Relaxed crystal structures

Ba15V32Sb2O83(SeO3)15 (P1), relaxed in r2SCAN:
{"group": "P1", "cell": {"a": 28.408, "b": 10.598, "c": 9.084, "alpha": 89.88, "beta": 90.43, "gamma": 89.9}, "sites": [["Sb", "1a", 0.0333, 0.0452, 0.2732], ["Sb", "1a", 0.9404, 0.2575, 0.2383], ["Ba", "1a", 0.5413, -0.0156, 0.2213], ["Ba", "1a", 0.0405, 0.4913, 0.2071], ["Ba", "1a", 0.5413, 0.4842, 0.2214], ["Ba", "1a", 0.2909, -0.0137, 0.2772], ["Ba", "1a", 0.7935, -0.0182, 0.2869], ["Ba", "1a", 0.29, 0.484, 0.2789], ["Ba", "1a", 0.7929, 0.4841, 0.284], ["Ba", "1a", 0.4594, 0.2636, 0.7814], ["Ba", "1a", 0.4594, 0.7631, 0.7814], ["Ba", "1a", 0.9597, 0.2609, 0.8003], ["Ba", "1a", 0.9615, 0.7623, 0.7941], ["Ba", "1a", 0.2076, 0.2642, 0.712], ["Ba", "1a", 0.2074, 0.7643, 0.7153], ["Ba", "1a", 0.7106, 0.2618, 0.7252], ["Ba", "1a", 0.7102, 0.7634, 0.7257], ["V", "1a", 0.1441, -0.0057, 0.4404], ["V", "1a", 0.6463, -0.0026, 0.4611], ["V", "1a", 0.1433, 0.5009, 0.4483], ["V", "1a", 0.6465, 0.4972, 0.4608], ["V", "1a", 0.3954, -0.0017, 0.042], ["V", "1a", 0.8985, -0.0016, 0.0382], ["V", "1a", 0.3949, 0.4983, 0.0427], ["V", "1a", 0.8993, 0.4971, 0.0445], ["V", "1a", 0.354, 0.2503, 0.5422], ["V", "1a", 0.3542, 0.7505, 0.542], ["V", "1a", 0.8543, 0.2505, 0.5587], ["V", "1a", 0.8581, 0.7469, 0.5561], ["V", "1a", 0.1038, 0.2508, 0.9521], ["V", "1a", 0.1029, 0.7534, 0.9538], ["V", "1a", 0.6054, 0.2494, 0.9597], ["V", "1a", 0.6051, 0.7497, 0.96], ["V", "1a", 0.1655, 0.0076, 0.0423], ["V", "1a", 0.6676, 0.0052, 0.0505], ["V", "1a", 0.1662, 0.5071, 0.0367], ["V", "1a", 0.6674, 0.5056, 0.0496], ["V", "1a", 0.4166, 0.0065, 0.455], ["V", "1a", 0.9229, 0.0072, 0.4699], ["V", "1a", 0.4163, 0.5064, 0.4546], ["V", "1a", 0.9195, 0.5029, 0.4652], ["V", "1a", 0.3326, 0.2422, 0.9524], ["V", "1a", 0.3328, 0.7426, 0.9527], ["V", "1a", 0.8345, 0.2409, 0.9649], ["V", "1a", 0.8356, 0.7405, 0.9625], ["V", "1a", 0.0797, 0.2472, 0.5376], ["V", "1a", 0.0804, 0.7452, 0.5354], ["V", "1a", 0.5841, 0.2413, 0.548], ["V", "1a", 0.584, 0.7411, 0.5479], ["Se", "1a", 0.0534, -0.0037, 0.7901], ["Se", "1a", 0.5542, -0.0068, 0.797], ["Se", "1a", 0.0524, 0.4956, 0.7873], ["Se", "1a", 0.5542, 0.493, 0.7972], ["Se", "1a", 0.3024, -0.0066, 0.702], ["Se", "1a", 0.8054, -0.0064, 0.718], ["Se", "1a", 0.3029, 0.4939, 0.7021], ["Se", "1a", 0.8052, 0.4963, 0.7154], ["Se", "1a", 0.446, 0.2546, 0.2053], ["Se", "1a", 0.446, 0.7546, 0.2052], ["Se", "1a", 0.9466, 0.7565, 0.2087], ["Se", "1a", 0.1933, 0.2579, 0.2881], ["Se", "1a", 0.1954, 0.7549, 0.2872], ["Se", "1a", 0.6974, 0.2537, 0.3005], ["Se", "1a", 0.6976, 0.7543, 0.3011], ["O", "1a", 0.1382, 0.0166, 0.205], ["O", "1a", 0.6392, 0.0106, 0.2112], ["O", "1a", 0.1379, 0.512, 0.1981], ["O", "1a", 0.6391, 0.5105, 0.2106], ["O", "1a", 0.3883, 0.0117, 0.2926], ["O", "1a", 0.8919, 0.0087, 0.3168], ["O", "1a", 0.3878, 0.5115, 0.2925], ["O", "1a", 0.8894, 0.511, 0.3074], ["O", "1a", 0.361, 0.2375, 0.7914], ["O", "1a", 0.3611, 0.7372, 0.7918], ["O", "1a", 0.8621, 0.2375, 0.8017], ["O", "1a", 0.8637, 0.737, 0.7989], ["O", "1a", 0.1102, 0.2363, 0.6942], ["O", "1a", 0.1106, 0.741, 0.6932], ["O", "1a", 0.6125, 0.236, 0.7102], ["O", "1a", 0.6123, 0.7362, 0.7102], ["O", "1a", 0.1508, -0.0055, 0.6147], ["O", "1a", 0.6553, -0.0116, 0.6337], ["O", "1a", 0.1528, 0.4931, 0.6207], ["O", "1a", 0.6556, 0.4877, 0.6333], ["O", "1a", 0.4043, -0.01, 0.8698], ["O", "1a", 0.9044, -0.0135, 0.8652], ["O", "1a", 0.404, 0.4899, 0.8706], ["O", "1a", 0.905, 0.4868, 0.8712], ["O", "1a", 0.3446, 0.2589, 0.3696], ["O", "1a", 0.3451, 0.7596, 0.3694], ["O", "1a", 0.8459, 0.2552, 0.3848], ["O", "1a", 0.8486, 0.7586, 0.3839], ["O", "1a", 0.0963, 0.2621, 0.1245], ["O", "1a", 0.0954, 0.7545, 0.1254], ["O", "1a", 0.5961, 0.2577, 0.1318], ["O", "1a", 0.5959, 0.7578, 0.1321], ["O", "1a", 0.221, -0.0201, 0.0757], ["O", "1a", 0.723, -0.0223, 0.0858], ["O", "1a", 0.222, 0.4831, 0.0729], ["O", "1a", 0.7229, 0.4794, 0.0842], ["O", "1a", 0.4721, -0.02, 0.4229], ["O", "1a", 0.9821, 0.0047, 0.4192], ["O", "1a", 0.4717, 0.4792, 0.4219], ["O", "1a", 0.9742, 0.4741, 0.4215], ["O", "1a", 0.2771, 0.2676, 0.918], ["O", "1a", 0.2773, 0.7699, 0.9177], ["O", "1a", 0.779, 0.271, 0.9314], ["O", "1a", 0.78, 0.7668, 0.9267], ["O", "1a", 0.0257, 0.2784, 0.5812], ["O", "1a", 0.0253, 0.7673, 0.5752], ["O", "1a", 0.5286, 0.2683, 0.5806], ["O", "1a", 0.5285, 0.7678, 0.58], ["O", "1a", 0.2454, 0.0172, 0.723], ["O", "1a", 0.748, 0.0109, 0.7382], ["O", "1a", 0.246, 0.5183, 0.7249], ["O", "1a", 0.7482, 0.5194, 0.7363], ["O", "1a", 0.4974, 0.0173, 0.7705], ["O", "1a", 0.9965, 0.0182, 0.7613], ["O", "1a", 0.4973, 0.5168, 0.7705], ["O", "1a", 0.9953, 0.5153, 0.7628], ["O", "1a", 0.2501, 0.2272, 0.2745], ["O", "1a", 0.2525, 0.7348, 0.2668], ["O", "1a", 0.7542, 0.229, 0.2771], ["O", "1a", 0.7545, 0.7301, 0.2782], ["O", "1a", 0.0091, 0.2184, 0.2491], ["O", "1a", 0.0023, 0.7251, 0.2369], ["O", "1a", 0.5029, 0.2308, 0.2319], ["O", "1a", 0.5029, 0.7304, 0.2319], ["O", "1a", 0.0629, 0.1084, 0.9284], ["O", "1a", 0.0499, 0.8597, 0.8963], ["O", "1a", 0.565, 0.1006, 0.9396], ["O", "1a", 0.5503, 0.8574, 0.9064], ["O", "1a", 0.05, 0.3618, 0.9004], ["O", "1a", 0.062, 0.6061, 0.927], ["O", "1a", 0.5504, 0.3573, 0.9065], ["O", "1a", 0.5647, 0.6007, 0.9398], ["O", "1a", 0.3136, 0.1018, 0.5607], ["O", "1a", 0.2992, 0.8584, 0.5919], ["O", "1a", 0.8142, 0.1049, 0.5782], ["O", "1a", 0.8057, 0.8629, 0.6012], ["O", "1a", 0.2991, 0.3587, 0.5922], ["O", "1a", 0.3139, 0.6017, 0.5599], ["O", "1a", 0.8016, 0.3615, 0.6039], ["O", "1a", 0.8164, 0.6032, 0.5719], ["O", "1a", 0.4355, 0.1469, 0.0625], ["O", "1a", 0.45, 0.8903, 0.0955], ["O", "1a", 0.9337, 0.1392, 0.0696], ["O", "1a", 0.9509, 0.8911, 0.0974], ["O", "1a", 0.4497, 0.3903, 0.0958], ["O", "1a", 0.4353, 0.647, 0.0628], ["O", "1a", 0.9518, 0.3997, 0.1014], ["O", "1a", 0.9348, 0.6505, 0.0636], ["O", "1a", 0.1778, 0.1549, 0.4309], ["O", "1a", 0.1978, 0.8919, 0.4003], ["O", "1a", 0.6864, 0.1462, 0.4432], ["O", "1a", 0.7013, 0.8893, 0.4111], ["O", "1a", 0.1977, 0.3927, 0.3983], ["O", "1a", 0.1848, 0.6492, 0.4293], ["O", "1a", 0.7012, 0.3893, 0.4099], ["O", "1a", 0.6866, 0.646, 0.4427], ["O", "1a", 0.0814, 0.1008, 0.4325], ["O", "1a", 0.103, 0.8683, 0.419], ["O", "1a", 0.592, 0.097, 0.4534], ["O", "1a", 0.6077, 0.8613, 0.4323], ["O", "1a", 0.1036, 0.3664, 0.4224], ["O", "1a", 0.0903, 0.6024, 0.4389], ["O", "1a", 0.6077, 0.3613, 0.4322], ["O", "1a", 0.5922, 0.5969, 0.4533], ["O", "1a", 0.3412, 0.0983, 0.048], ["O", "1a", 0.3566, 0.8625, 0.0691], ["O", "1a", 0.8417, 0.0941, 0.0544], ["O", "1a", 0.8585, 0.861, 0.0778], ["O", "1a", 0.3561, 0.3625, 0.0692], ["O", "1a", 0.3408, 0.5984, 0.0483], ["O", "1a", 0.8601, 0.3584, 0.0808], ["O", "1a", 0.8428, 0.5948, 0.0549], ["O", "1a", 0.4082, 0.1507, 0.5496], ["O", "1a", 0.3929, 0.8863, 0.5705], ["O", "1a", 0.909, 0.1431, 0.5656], ["O", "1a", 0.9027, 0.8812, 0.5748], ["O", "1a", 0.3926, 0.3863, 0.5702], ["O", "1a", 0.4083, 0.6505, 0.5495], ["O", "1a", 0.8962, 0.3799, 0.5792], ["O", "1a", 0.9112, 0.646, 0.5626], ["O", "1a", 0.1577, 0.1504, 0.9436], ["O", "1a", 0.1424, 0.8872, 0.9259], ["O", "1a", 0.6596, 0.1495, 0.9549], ["O", "1a", 0.6437, 0.8856, 0.9337], ["O", "1a", 0.1433, 0.3861, 0.9203], ["O", "1a", 0.1571, 0.6503, 0.9415], ["O", "1a", 0.6439, 0.3854, 0.933], ["O", "1a", 0.6592, 0.6499, 0.9543]]}
